Relaxed point defects in ScNb2O6 (P21/c)

Each is one defect in a periodic cell, named by the atoms that it adds and removes. Nearby atoms may have rearranged, and its site needn't be the most stable one. Unless it was free, the lattice is the bulk crystal's, which may come from another functional.

One Sc vacancy (Nb16O48Sc7, charge -3), loosely relaxed in r2SCAN:
71
Lattice="0 9.6789 0 -4.8291 0 -9.1798 -9.6647 4.8395 0.0034" pbc="T T T"
O -10.56 8.791 -9.17
Sc -7.289 2.329 -9.119
O -13.469 5.929 -9.146
Sc -7.337 7.158 -9.099
O -13.499 10.804 -9.121
Nb -4.884 4.841 -7.763
Nb -4.881 9.662 -7.804
O -6.278 1.327 -7.62
O -8.288 3.371 -7.593
Nb -9.661 4.713 -7.648
O -6.306 6.158 -7.602
O -8.281 8.208 -7.588
O -13.01 8.257 -7.613
Nb -9.596 9.622 -7.559
O -11.041 11.21 -7.613
O -13.005 13.141 -7.585
O -11.082 6.366 -7.547
O -5.816 3.714 -6.294
O -3.77 5.836 -6.315
O -10.675 3.962 -6.184
O -8.701 5.821 -6.195
O -5.804 8.595 -6.213
O -8.699 10.66 -6.185
Nb -12.174 11.965 -6.163
O -3.846 0.983 -6.138
Nb -12.2 7.225 -6.149
O -10.658 8.786 -6.148
Nb -7.129 2.484 -5.939
Nb -7.22 7.168 -5.91
Sc -4.832 9.531 -4.677
O -3.315 3.305 -4.571
O -8.349 3.442 -4.625
O -11.159 6.382 -4.594
O -6.031 6.379 -4.556
O -3.311 8.137 -4.57
O -8.143 8.413 -4.603
O -6.265 10.949 -4.559
O -11.116 11.234 -4.591
Sc -9.727 4.913 -4.55
Sc -9.663 9.769 -4.488
Nb -7.298 7.164 -3.259
Nb -7.264 12.124 -3.246
Nb -2.41 2.555 -3.054
O -8.702 5.88 -3.001
Nb -2.334 7.331 -2.984
O -10.648 8.702 -2.992
O -3.839 10.598 -3.012
O -8.672 10.742 -2.957
O -10.674 13.573 -3.009
O -5.858 3.764 -2.879
O -3.719 5.81 -2.93
O -5.779 8.686 -2.95
Nb -4.842 4.931 -1.766
O -1.469 1.421 -1.597
O -3.429 3.32 -1.575
O -6.239 6.269 -1.6
O -1.419 6.277 -1.578
O -3.38 8.201 -1.579
O -8.215 8.303 -1.562
Nb -4.892 9.759 -1.603
O -8.277 13.177 -1.579
O -6.244 11.113 -1.549
Nb -9.657 4.842 -1.335
Nb -9.575 9.647 -1.325
Sc -7.145 7.3 -0.062
Sc -7.209 12.193 -0.075
O -1.08 3.799 -0.014
O -5.781 3.995 0
O -3.949 5.707 -0.044
O -1.056 8.581 -0.006
O -3.914 10.553 0.001

One Nb vacancy (Nb15O48Sc8, charge +3), loosely relaxed in r2SCAN:
71
Lattice="0 9.6789 0 -4.8291 0 -9.1798 -9.6647 4.8395 0.0034" pbc="T T T"
Sc -7.238 2.395 -9.166
O -8.747 5.759 -9.159
Sc -7.193 7.296 -9.178
O -5.729 8.782 -9.156
O -13.599 10.585 -9.158
Sc -12.146 12.095 -9.167
O -13.559 5.741 -9.138
O -10.653 8.66 -9.098
O -8.657 10.679 -9.101
Nb -9.643 9.655 -7.978
Nb -4.867 4.705 -7.691
O -6.241 1.478 -7.552
O -8.211 3.418 -7.572
Nb -9.767 4.733 -7.627
O -11.136 6.238 -7.563
O -6.28 6.269 -7.557
O -13.085 8.196 -7.57
O -8.204 8.223 -7.564
O -11.106 11.128 -7.579
Nb -4.852 9.672 -7.499
O -13.049 13.071 -7.529
O -3.862 0.958 -6.164
O -10.63 3.848 -6.163
O -5.801 3.871 -6.207
O -8.728 5.793 -6.221
O -3.882 5.785 -6.201
O -10.652 8.701 -6.218
O -8.682 10.65 -6.184
Nb -7.385 2.349 -6.088
Nb -7.303 7.172 -6.143
Nb -11.964 7.322 -6.086
O -5.817 8.699 -6.15
Nb -12.106 11.942 -6.121
Sc -9.691 9.663 -4.669
O -8.153 3.36 -4.621
O -3.303 3.37 -4.613
Sc -9.618 4.838 -4.554
Sc -4.878 4.813 -4.61
O -6.391 6.284 -4.615
O -11.109 6.38 -4.598
O -8.228 8.119 -4.618
O -3.326 8.176 -4.605
O -11.167 11.164 -4.615
O -6.308 11.207 -4.589
Sc -4.811 9.691 -4.429
O -5.886 8.633 -3.133
O -3.774 10.729 -3.089
Nb -2.524 2.343 -3.006
O -5.759 3.879 -2.968
O -8.718 5.777 -2.969
O -3.868 5.809 -3.032
Nb -7.187 7.398 -3.045
Nb -2.442 7.448 -2.995
O -10.592 8.759 -2.993
O -8.676 10.644 -3.038
Nb -7.087 12.075 -2.961
O -10.63 13.578 -2.981
O -1.403 1.484 -1.596
O -3.354 3.447 -1.588
O -6.287 6.258 -1.609
O -1.417 6.295 -1.607
O -3.328 8.127 -1.572
O -8.241 8.209 -1.582
Nb -9.668 9.749 -1.644
O -6.375 11.203 -1.554
O -8.242 13.082 -1.61
Nb -9.582 4.909 -1.479
Nb -4.748 4.973 -1.547
O -5.751 3.923 -0.014
O -0.929 3.931 -0.025
Sc -7.238 7.261 -0.002

One Nb vacancy (Nb15O48Sc8, charge -1), loosely relaxed in r2SCAN:
71
Lattice="0 9.6789 0 -4.8291 0 -9.1798 -9.6647 4.8395 0.0034" pbc="T T T"
O -13.452 10.767 -9.157
Sc -11.956 12.152 -9.15
Sc -7.254 7.28 -9.082
Nb -4.88 4.866 -7.82
O -6.402 1.429 -7.646
O -8.239 3.368 -7.57
Nb -9.611 4.78 -7.578
O -6.262 6.208 -7.603
O -11.076 6.317 -7.618
O -8.279 8.234 -7.584
O -13.034 8.251 -7.609
Nb -9.675 9.593 -7.578
O -12.922 13.044 -7.595
O -11.058 11.17 -7.545
Nb -7.071 2.298 -6.218
O -5.781 3.76 -6.183
O -10.612 3.911 -6.161
O -8.707 5.778 -6.18
O -3.831 5.795 -6.16
Nb -12.184 7.127 -6.212
O -10.67 8.776 -6.168
O -8.72 10.657 -6.176
Nb -12.248 12.102 -6.195
O -3.821 1.04 -6.066
O -5.889 8.595 -6.009
Nb -7.182 7.309 -5.934
Sc -4.797 4.75 -4.657
Sc -4.83 9.636 -4.716
O -3.284 3.329 -4.595
O -8.144 3.362 -4.578
O -6.261 6.117 -4.557
O -11.121 6.358 -4.598
O -3.327 8.186 -4.563
O -8.394 8.255 -4.585
O -6.342 11.164 -4.569
Sc -9.653 4.875 -4.534
Sc -9.709 9.782 -4.535
O -11.176 11.224 -4.538
Nb -7.311 7.228 -3.241
Nb -2.322 2.523 -3.066
Nb -7.37 12.157 -3.056
O -5.755 3.845 -2.97
O -8.677 5.839 -2.997
O -3.819 5.768 -3.009
Nb -2.277 7.331 -3.001
O -10.679 8.737 -2.99
O -5.832 8.691 -3.002
O -3.869 10.61 -3.018
O -8.697 10.758 -2.988
O -10.611 13.544 -2.998
O -1.46 1.423 -1.632
O -3.403 3.331 -1.64
Nb -4.845 4.955 -1.596
O -6.214 6.298 -1.585
O -1.456 6.269 -1.569
O -3.432 8.188 -1.605
O -8.24 8.328 -1.596
Nb -4.852 9.719 -1.629
O -6.263 11.137 -1.634
O -8.16 13.146 -1.583
Nb -9.614 9.659 -1.336
Nb -9.654 4.895 -1.238
O -0.977 8.665 -0.156
O -8.68 5.895 -0.086
Sc -7.231 7.303 -0.078
Sc -2.519 2.347 -0.021
O -1.053 3.767 -0.015
O -5.688 3.947 -0.002
O -3.867 5.727 -0.004
O -5.785 8.804 -0.001
O -3.965 10.56 -0.04

One Nb vacancy (Nb15O48Sc8, charge -3), loosely relaxed in r2SCAN:
71
Lattice="0 9.6789 0 -4.8291 0 -9.1798 -9.6647 4.8395 0.0034" pbc="T T T"
O -10.569 3.972 -9.168
O -13.286 5.737 -9.152
O -5.689 8.518 -9.159
O -13.533 10.8 -9.175
Sc -7.241 7.159 -9.099
O -10.656 8.734 -9.051
Sc -12.042 12.194 -9.143
O -8.775 10.71 -9.015
Nb -4.844 4.798 -7.829
Nb -9.617 9.591 -7.829
Nb -4.86 9.758 -7.786
O -13.069 8.215 -7.655
O -6.286 1.407 -7.593
Nb -9.663 4.825 -7.568
O -6.235 6.195 -7.561
O -11.053 6.315 -7.608
O -8.218 8.222 -7.595
O -8.24 3.38 -7.545
O -11.103 11.199 -7.543
O -13.03 13.118 -7.5
O -3.838 1.053 -6.171
O -5.801 3.713 -6.229
O -10.617 3.914 -6.155
O -8.674 5.793 -6.206
O -3.832 5.781 -6.162
Nb -12.05 7.24 -6.17
O -5.799 8.703 -6.161
O -10.741 8.777 -6.194
O -8.669 10.657 -6.124
Nb -12.145 11.985 -6.109
Nb -7.328 2.404 -6.05
Nb -7.138 7.336 -5.983
Sc -4.865 4.71 -4.694
O -11.069 6.4 -4.658
O -8.421 8.171 -4.681
O -8.153 3.378 -4.591
O -3.291 3.365 -4.625
O -6.321 6.087 -4.626
O -3.344 8.173 -4.563
Sc -9.786 9.67 -4.564
O -11.167 11.225 -4.591
O -6.317 11.21 -4.553
Sc -9.603 4.911 -4.485
Sc -4.803 9.692 -4.493
Nb -7.207 7.334 -3.273
O -3.673 1.018 -3.196
O -5.916 8.649 -3.212
Nb -2.484 2.424 -3.047
O -5.765 3.847 -2.983
O -3.846 5.758 -3.041
O -8.695 5.857 -2.956
O -10.668 8.689 -2.992
O -8.697 10.666 -3.05
O -10.654 13.583 -3.005
Nb -2.416 7.412 -2.927
Nb -7.268 11.946 -2.905
O -1.444 1.436 -1.555
O -3.42 3.354 -1.603
Nb -4.868 4.928 -1.62
O -6.199 6.301 -1.617
O -1.428 6.261 -1.618
O -8.259 8.293 -1.6
O -8.221 13.118 -1.607
O -3.324 8.103 -1.513
O -6.345 11.228 -1.53
Nb -9.681 4.918 -1.354
Nb -9.647 9.624 -1.379
Sc -7.187 7.344 -0.128
Sc -2.524 2.36 0
O -1.149 3.851 -0.024
O -3.872 5.682 -0.001

One Nb vacancy (Nb15O48Sc8, charge -5), loosely relaxed in r2SCAN:
71
Lattice="0 9.6789 0 -4.8291 0 -9.1798 -9.6647 4.8395 0.0034" pbc="T T T"
O -10.577 3.965 -9.166
O -8.712 5.683 -9.164
Sc -12.024 12.179 -9.168
O -13.367 5.858 -9.13
Sc -7.239 7.12 -9.063
O -5.775 8.539 -9.137
O -10.706 8.822 -9.044
O -8.735 10.664 -8.992
Nb -4.817 4.775 -7.866
Nb -9.62 9.588 -7.797
Nb -4.839 9.728 -7.784
O -6.283 1.388 -7.607
O -8.246 3.358 -7.617
Nb -9.749 4.912 -7.558
O -11.046 6.315 -7.631
O -8.25 8.194 -7.587
O -13.094 8.281 -7.605
O -6.223 6.186 -7.532
O -11.11 11.196 -7.537
O -13.025 13.137 -7.536
O -3.819 1.029 -6.167
Nb -7.344 2.442 -6.192
O -5.834 3.733 -6.224
O -10.596 3.874 -6.159
O -8.64 5.754 -6.21
O -3.872 5.864 -6.168
O -10.71 8.748 -6.162
O -5.796 8.686 -6.147
O -8.687 10.654 -6.121
Nb -12.133 11.995 -6.104
Nb -12.083 7.253 -5.97
Nb -7.155 7.339 -5.967
Sc -4.914 4.765 -4.711
O -10.915 6.263 -4.655
O -8.118 3.329 -4.623
O -3.373 3.537 -4.61
O -6.381 6.091 -4.591
O -8.431 8.178 -4.641
O -3.316 8.21 -4.56
Sc -9.775 9.689 -4.561
O -11.196 11.204 -4.595
O -6.315 11.178 -4.58
Sc -9.52 4.838 -4.456
Sc -4.8 9.714 -4.483
O -3.733 1.054 -3.172
Nb -2.412 2.37 -3.246
Nb -7.213 7.34 -3.237
O -5.891 8.644 -3.191
O -5.811 3.875 -2.995
O -3.889 5.829 -3.042
O -10.67 8.706 -2.99
O -8.699 10.685 -3.032
Nb -7.215 11.932 -2.993
O -10.615 13.504 -3.006
O -8.643 5.822 -2.938
Nb -2.438 7.415 -2.912
O -1.405 1.354 -1.593
O -3.454 3.419 -1.631
Nb -4.825 4.877 -1.618
O -1.454 6.247 -1.594
O -6.195 6.312 -1.568
O -8.245 8.303 -1.564
O -6.322 11.236 -1.564
O -8.212 13.104 -1.598
O -3.321 8.112 -1.489
Nb -9.655 9.617 -1.389
Nb -9.653 4.878 -1.328
Sc -2.541 2.349 -0.169
Sc -7.165 7.347 -0.062
O -1.12 3.788 -0.029
O -8.685 10.8 -0.016

One O vacancy (Nb16O47Sc8, charge +2), loosely relaxed in r2SCAN:
71
Lattice="0 9.6789 0 -4.8291 0 -9.1798 -9.6647 4.8395 0.0034" pbc="T T T"
O -8.723 5.704 -9.152
O -13.617 6.013 -9.168
O -8.784 10.538 -9.164
Sc -7.25 2.323 -9.081
O -10.556 3.969 -9.136
Sc -7.258 7.137 -9.085
Nb -4.778 4.876 -7.921
Nb -4.816 9.633 -7.829
Nb -9.726 9.436 -7.669
Nb -9.55 4.805 -7.552
O -11.097 6.36 -7.613
O -8.29 8.204 -7.583
O -11.078 11.18 -7.606
O -13.015 13.118 -7.597
O -6.239 1.418 -7.488
O -8.171 3.406 -7.523
O -6.264 6.078 -7.529
O -13.151 8.241 -7.514
O -3.784 0.908 -6.193
O -10.605 3.91 -6.166
O -3.804 5.83 -6.203
O -8.731 5.885 -6.178
O -5.81 8.614 -6.201
O -10.741 8.755 -6.18
O -8.832 10.578 -6.165
Nb -12.073 12.009 -6.174
Nb -12.124 7.101 -6.131
Nb -7.473 11.83 -5.989
Nb -7.157 7.268 -5.942
O -8.007 3.633 -4.72
Sc -4.8 9.609 -4.675
O -6.058 11.269 -4.675
O -3.369 3.269 -4.582
O -6.224 6.094 -4.594
O -11.149 6.372 -4.592
O -3.333 8.143 -4.572
O -8.317 8.292 -4.624
O -11.207 11.198 -4.592
Sc -9.632 4.93 -4.5
Sc -4.562 4.935 -4.515
Sc -9.793 9.682 -4.503
Nb -7.26 7.257 -3.251
Nb -7.303 12.067 -3.294
O -8.693 10.758 -3.055
O -5.717 3.893 -2.988
O -8.658 5.92 -2.965
Nb -2.367 7.411 -2.963
O -10.721 8.711 -2.976
O -5.789 8.705 -3.009
O -3.832 10.569 -3.037
O -10.604 13.532 -3.037
Nb -2.394 2.494 -2.945
O -3.783 5.777 -2.907
O -1.492 1.397 -1.609
O -6.244 6.318 -1.554
O -1.43 6.311 -1.592
O -3.416 8.188 -1.559
O -8.212 8.36 -1.605
Nb -4.857 9.815 -1.613
O -6.241 11.14 -1.639
O -8.192 13.165 -1.627
O -3.427 3.291 -1.549
Nb -4.965 4.903 -1.544
Nb -9.586 4.783 -1.37
Nb -9.612 9.67 -1.422
Sc -7.279 7.318 -0.066
Sc -7.153 12.193 -0.085
O -1.023 3.795 -0.05
O -1.137 8.711 -0.006
O -5.824 8.791 -0.034
O -8.637 10.83 -0.025

One O vacancy (Nb16O47Sc8, charge +4), loosely relaxed in r2SCAN:
71
Lattice="0 9.6789 0 -4.8291 0 -9.1798 -9.6647 4.8395 0.0034" pbc="T T T"
O -10.548 3.985 -9.156
O -8.701 5.75 -9.176
O -13.607 5.77 -9.169
Sc -7.255 2.356 -9.091
Sc -7.228 7.188 -9.109
O -8.786 10.549 -9.132
Nb -4.769 4.909 -7.934
Nb -9.741 9.427 -7.651
Nb -4.891 9.658 -7.701
Nb -9.534 4.823 -7.599
O -11.122 6.351 -7.612
O -8.232 8.259 -7.586
O -11.073 11.163 -7.593
O -13.033 13.094 -7.574
O -6.258 1.39 -7.473
O -8.161 3.421 -7.516
O -6.226 6.152 -7.537
O -13.175 8.211 -7.532
O -3.821 0.9 -6.228
O -10.594 3.914 -6.208
O -3.814 5.818 -6.172
O -8.724 5.897 -6.216
O -10.751 8.73 -6.17
O -5.778 8.67 -6.172
Nb -12.091 12.011 -6.187
Nb -12.114 7.134 -6.135
O -8.827 10.552 -6.148
Nb -7.5 11.84 -5.978
Nb -7.162 7.282 -5.947
O -8.036 3.614 -4.683
O -6.061 11.299 -4.684
O -3.395 3.262 -4.588
Sc -9.672 4.911 -4.62
O -6.34 6.052 -4.591
O -11.184 6.361 -4.598
O -8.39 8.163 -4.606
O -3.298 8.181 -4.57
Sc -4.753 9.664 -4.6
O -11.178 11.215 -4.58
Sc -4.633 4.901 -4.528
Sc -9.792 9.676 -4.487
Nb -7.305 12.05 -3.273
Nb -7.17 7.348 -3.237
O -5.724 3.889 -2.974
O -3.807 5.81 -2.951
O -8.72 5.881 -2.971
Nb -2.396 7.35 -2.988
O -10.732 8.721 -2.961
O -5.781 8.712 -3.01
O -3.828 10.586 -2.994
O -8.67 10.706 -3.043
O -10.603 13.581 -3.009
Nb -2.402 2.509 -2.948
O -1.493 1.416 -1.593
Nb -9.551 4.844 -1.6
Nb -4.961 4.905 -1.552
O -6.279 6.304 -1.57
O -1.406 6.33 -1.593
O -3.372 8.213 -1.565
O -8.236 8.299 -1.605
O -6.234 11.13 -1.624
O -8.212 13.15 -1.638
O -3.425 3.316 -1.545
Nb -4.832 9.843 -1.544
Nb -9.615 9.665 -1.404
Sc -7.315 7.276 -0.057
Sc -7.16 12.21 -0.068
O -1.012 3.791 -0.025
O -5.808 8.745 -0.03
O -0.913 8.752 -0.002
O -8.582 10.794 -0.042

One O vacancy (Nb16O47Sc8, charge -2), loosely relaxed in r2SCAN:
71
Lattice="0 9.6789 0 -4.8291 0 -9.1798 -9.6647 4.8395 0.0034" pbc="T T T"
O -10.578 3.987 -9.152
O -10.626 8.77 -9.175
O -13.469 10.8 -9.154
Sc -7.12 2.191 -9.126
Sc -7.288 7.229 -9.105
Nb -4.77 9.779 -7.924
Nb -4.869 4.855 -7.835
O -8.223 3.338 -7.662
Nb -9.533 4.698 -7.574
O -6.274 6.176 -7.603
O -11.082 6.337 -7.622
O -13.058 8.224 -7.618
O -8.276 8.236 -7.577
Nb -9.653 9.604 -7.613
O -11.061 11.186 -7.626
O -6.297 1.325 -7.494
O -13.055 13.128 -7.48
O -5.817 3.766 -6.179
O -10.633 3.918 -6.17
O -8.707 5.818 -6.188
O -3.801 5.779 -6.191
Nb -12.119 7.145 -6.201
O -10.687 8.773 -6.194
O -8.747 10.689 -6.188
Nb -12.113 11.995 -6.201
O -3.813 0.98 -6.146
O -5.81 8.58 -6.146
Nb -7.178 7.295 -5.958
Nb -7.197 2.403 -5.945
Sc -4.781 4.744 -4.672
Sc -4.777 9.57 -4.681
O -3.319 3.307 -4.611
O -8.289 3.515 -4.602
O -6.224 6.145 -4.563
O -11.161 6.397 -4.622
O -3.333 8.122 -4.571
O -8.33 8.316 -4.631
O -6.191 11.007 -4.579
O -11.178 11.211 -4.587
Sc -9.706 4.951 -4.486
Sc -9.73 9.765 -4.528
Nb -7.274 7.27 -3.264
Nb -7.3 12.096 -3.241
Nb -2.397 2.538 -2.982
O -5.752 3.813 -2.993
O -3.835 5.736 -2.998
O -8.667 5.965 -2.972
Nb -2.347 7.386 -2.984
O -10.691 8.733 -2.998
O -5.804 8.686 -2.972
O -3.869 10.6 -3.003
O -8.667 10.727 -3.015
O -10.682 13.551 -3.018
O -1.46 1.399 -1.708
O -8.21 13.169 -1.698
Nb -4.858 4.912 -1.59
O -6.256 6.257 -1.587
O -1.458 6.266 -1.584
O -3.429 8.17 -1.581
O -8.24 8.323 -1.557
Nb -4.942 9.822 -1.584
O -3.438 3.315 -1.545
O -6.262 11.171 -1.51
Nb -9.615 9.683 -1.355
Nb -9.551 4.93 -1.286
Sc -7.267 7.238 -0.086
Sc -7.332 12.374 -0.06
O -1.02 3.751 -0.033
O -3.898 5.717 -0.006
O -1.009 8.63 -0.017
O -3.89 10.509 -0.025

One O vacancy (Nb16O47Sc8, charge -4), loosely relaxed in r2SCAN:
71
Lattice="0 9.6789 0 -4.8291 0 -9.1798 -9.6647 4.8395 0.0034" pbc="T T T"
O -10.658 3.893 -9.165
O -13.42 5.869 -9.168
O -10.57 8.791 -9.173
O -13.529 10.834 -9.156
Sc -7.414 2.5 -9.102
Sc -7.353 7.105 -9.098
Nb -9.523 4.922 -7.865
Nb -4.831 4.865 -7.807
Nb -4.94 9.718 -7.835
O -6.29 1.406 -7.64
O -6.315 6.134 -7.59
O -8.292 8.22 -7.619
O -13.046 8.251 -7.639
Nb -9.598 9.646 -7.567
O -11.11 11.155 -7.624
O -13.071 13.105 -7.613
O -8.256 3.396 -7.498
O -11.036 6.299 -7.496
O -3.852 0.988 -6.189
O -3.796 5.795 -6.174
Nb -12.161 7.219 -6.207
O -5.825 8.608 -6.229
O -10.656 8.774 -6.171
O -8.7 10.671 -6.189
Nb -12.076 12.139 -6.216
O -5.736 3.782 -6.14
O -10.741 3.864 -6.142
O -8.673 5.898 -6.123
Nb -7.154 2.518 -5.952
Nb -7.265 7.223 -5.923
Sc -4.819 9.569 -4.697
O -3.296 3.281 -4.584
O -8.358 3.427 -4.616
Sc -4.693 4.821 -4.55
Sc -9.786 4.867 -4.643
O -6.14 6.241 -4.562
O -11.207 6.374 -4.582
O -3.364 8.121 -4.581
O -8.209 8.407 -4.573
O -6.311 10.93 -4.605
O -11.15 11.221 -4.591
Sc -9.655 9.818 -4.471
Nb -7.33 7.159 -3.221
Nb -7.18 12.182 -3.246
O -5.8 3.798 -3.062
Nb -2.326 2.481 -2.972
O -3.733 5.792 -3.023
O -8.748 5.896 -3.034
Nb -2.375 7.261 -2.995
O -10.645 8.707 -2.997
O -5.788 8.68 -2.996
O -3.84 10.577 -3.007
O -10.712 13.558 -3.014
O -8.669 10.744 -2.948
O -3.457 3.361 -1.651
O -6.225 6.277 -1.668
O -1.467 1.397 -1.566
O -1.461 6.244 -1.566
O -3.422 8.163 -1.557
Nb -4.89 9.716 -1.612
O -6.227 11.105 -1.578
O -8.246 13.191 -1.632
O -8.186 8.271 -1.531
Nb -9.669 4.807 -1.351
Nb -9.541 9.625 -1.355
Nb -4.734 4.97 -1.306
Sc -7.032 7.194 -0.062
Sc -7.223 12.181 -0.12
O -1.061 3.805 -0.019
O -1.049 8.541 -0.01
O -3.928 10.581 -0.006

One O vacancy (Nb16O47Sc8, charge +5, atomic moments summing to 0.9 μB), loosely relaxed in r2SCAN:
71
Lattice="0 9.6789 0 -4.8291 0 -9.1798 -9.6647 4.8395 0.0034" pbc="T T T"
O -10.531 3.975 -9.155
O -8.692 5.74 -9.175
O -13.615 5.773 -9.164
O -5.744 8.755 -9.178
Sc -7.244 2.373 -9.13
Sc -7.223 7.187 -9.097
O -8.789 10.556 -9.128
Nb -4.754 4.919 -7.941
Nb -9.754 9.419 -7.656
Nb -4.867 9.621 -7.698
Nb -9.55 4.843 -7.597
O -11.11 6.337 -7.61
O -8.246 8.25 -7.582
O -11.079 11.158 -7.578
O -13.039 13.11 -7.559
O -6.268 1.429 -7.491
O -8.135 3.408 -7.51
O -6.214 6.163 -7.536
O -13.157 8.218 -7.545
O -3.851 0.925 -6.219
O -10.586 3.9 -6.216
O -3.81 5.818 -6.174
O -8.708 5.869 -6.205
O -10.748 8.727 -6.168
O -5.798 8.693 -6.176
Nb -12.128 7.134 -6.143
O -8.817 10.55 -6.146
Nb -7.49 11.83 -6.053
Nb -12.083 12.002 -6.149
Nb -7.164 7.278 -5.949
O -8.053 3.511 -4.677
O -6.16 11.285 -4.666
O -3.389 3.268 -4.599
Sc -9.677 4.891 -4.619
O -6.346 6.048 -4.594
O -11.187 6.348 -4.61
O -8.393 8.149 -4.606
O -3.301 8.188 -4.569
Sc -4.768 9.662 -4.596
O -11.172 11.217 -4.57
Sc -4.641 4.911 -4.528
Sc -9.797 9.651 -4.491
Nb -7.161 7.351 -3.239
Nb -7.3 12.074 -3.169
O -8.651 10.722 -3.068
Nb -2.406 2.512 -2.978
O -5.717 3.889 -2.986
O -3.808 5.816 -2.95
O -8.713 5.862 -2.98
Nb -2.399 7.344 -2.97
O -10.73 8.714 -2.959
O -5.786 8.723 -3.002
O -3.84 10.597 -3.001
O -10.592 13.572 -2.999
O -1.482 1.411 -1.607
O -3.423 3.311 -1.567
Nb -9.57 4.875 -1.602
O -6.275 6.296 -1.574
O -1.411 6.335 -1.598
O -3.376 8.231 -1.559
O -8.234 8.296 -1.61
O -6.229 11.161 -1.619
O -8.176 13.162 -1.624
Nb -4.956 4.904 -1.548
Nb -4.81 9.838 -1.537
Nb -9.603 9.661 -1.412
Sc -7.315 7.271 -0.065
O -8.604 10.826 -0.06
O -1.019 3.823 -0.032
O -5.814 8.751 -0.041
Sc -7.148 12.209 -0.024

One O vacancy (Nb16O47Sc8, charge -1, atomic moments summing to 0.8 μB), loosely relaxed in r2SCAN:
71
Lattice="0 9.6789 0 -4.8291 0 -9.1798 -9.6647 4.8395 0.0034" pbc="T T T"
O -10.569 3.979 -9.158
O -10.621 8.771 -9.174
O -13.456 10.778 -9.157
Sc -7.218 2.262 -9.117
Sc -7.268 7.213 -9.111
Nb -4.79 9.774 -7.893
Nb -4.871 4.851 -7.837
O -8.236 3.355 -7.628
Nb -9.559 4.721 -7.578
O -6.269 6.17 -7.599
O -11.083 6.339 -7.618
O -13.067 8.207 -7.613
O -8.269 8.225 -7.594
Nb -9.632 9.584 -7.596
O -11.068 11.193 -7.623
O -6.257 1.353 -7.543
O -13.029 13.123 -7.51
O -5.811 3.76 -6.177
O -10.643 3.93 -6.175
O -8.71 5.829 -6.19
O -3.799 5.777 -6.192
Nb -12.124 7.14 -6.195
O -5.802 8.578 -6.182
O -10.692 8.774 -6.19
O -8.728 10.68 -6.201
Nb -12.108 11.983 -6.196
O -3.82 0.971 -6.142
Nb -7.179 7.285 -5.955
Nb -7.191 2.418 -5.939
Sc -4.779 4.75 -4.67
Sc -4.79 9.559 -4.674
O -3.325 3.296 -4.597
O -8.296 3.507 -4.609
O -6.221 6.149 -4.559
O -11.169 6.389 -4.616
O -3.339 8.113 -4.573
O -8.315 8.332 -4.637
O -6.214 10.989 -4.568
O -11.162 11.226 -4.598
Sc -9.713 4.94 -4.501
Sc -9.719 9.773 -4.517
Nb -7.285 7.269 -3.263
Nb -7.293 12.104 -3.243
Nb -2.391 2.535 -2.989
O -5.754 3.819 -2.993
O -3.833 5.738 -2.998
O -8.686 5.958 -2.986
Nb -2.356 7.392 -2.986
O -10.691 8.725 -3.01
O -5.807 8.675 -2.963
O -3.856 10.583 -3.004
O -8.67 10.746 -3.002
O -10.682 13.558 -3.006
O -1.464 1.419 -1.651
O -8.196 13.194 -1.657
O -3.432 3.309 -1.56
Nb -4.876 4.934 -1.593
O -6.27 6.26 -1.583
O -1.46 6.26 -1.597
O -3.417 8.171 -1.572
O -8.257 8.307 -1.557
Nb -4.931 9.813 -1.584
O -6.25 11.167 -1.538
Nb -9.622 9.683 -1.357
Nb -9.559 4.926 -1.315
Sc -7.251 7.276 -0.075
Sc -7.288 12.316 -0.065
O -1.036 3.755 -0.032
O -3.897 5.717 -0.015
O -0.969 8.616 -0.023
O -3.907 10.52 -0.014

One O vacancy (Nb16O47Sc8, charge -3, atomic moments summing to 0.8 μB), loosely relaxed in r2SCAN:
71
Lattice="0 9.6789 0 -4.8291 0 -9.1798 -9.6647 4.8395 0.0034" pbc="T T T"
O -10.628 3.931 -9.17
O -13.412 5.873 -9.156
O -10.566 8.783 -9.173
O -13.535 10.845 -9.168
Sc -7.406 2.489 -9.103
Sc -7.311 7.153 -9.109
Nb -9.512 4.914 -7.811
Nb -4.833 4.865 -7.817
Nb -4.934 9.731 -7.819
O -6.29 1.412 -7.642
O -6.344 6.122 -7.601
O -13.049 8.249 -7.641
O -8.307 8.193 -7.621
Nb -9.599 9.644 -7.568
O -11.107 11.16 -7.627
O -13.061 13.11 -7.612
O -8.252 3.401 -7.487
O -11.043 6.301 -7.489
O -3.856 0.991 -6.182
O -10.71 3.873 -6.19
O -3.797 5.798 -6.185
Nb -12.167 7.231 -6.205
O -5.827 8.599 -6.227
O -10.663 8.782 -6.169
O -8.693 10.669 -6.194
Nb -12.084 12.134 -6.221
O -5.737 3.779 -6.142
O -8.694 5.868 -6.133
Nb -7.153 2.511 -5.939
Nb -7.263 7.223 -5.936
Sc -4.817 9.569 -4.688
O -3.303 3.282 -4.578
O -8.354 3.424 -4.608
Sc -4.707 4.815 -4.581
Sc -9.797 4.853 -4.619
O -6.145 6.244 -4.569
O -11.208 6.365 -4.586
O -3.356 8.12 -4.584
O -8.209 8.407 -4.59
O -6.307 10.932 -4.587
O -11.15 11.227 -4.589
Sc -9.66 9.814 -4.477
Nb -7.336 7.164 -3.231
Nb -7.187 12.179 -3.231
Nb -2.316 2.472 -2.98
O -5.79 3.816 -3.017
O -3.763 5.768 -3.009
O -8.754 5.898 -3.041
Nb -2.364 7.267 -3.003
O -10.643 8.704 -3
O -5.798 8.681 -2.993
O -3.832 10.562 -3
O -10.716 13.552 -2.992
O -8.667 10.747 -2.948
O -3.457 3.346 -1.656
O -6.227 6.267 -1.681
O -1.465 1.402 -1.563
O -1.482 6.235 -1.568
O -3.438 8.134 -1.557
Nb -4.893 9.714 -1.611
O -6.219 11.118 -1.567
O -8.238 13.198 -1.625
O -8.188 8.262 -1.529
Nb -4.734 4.975 -1.367
Nb -9.539 9.621 -1.36
Nb -9.654 4.821 -1.343
Sc -7.036 7.201 -0.063
Sc -7.215 12.188 -0.109
O -1.074 3.819 -0.024
O -1.045 8.557 -0.008
O -3.923 10.573 -0.002
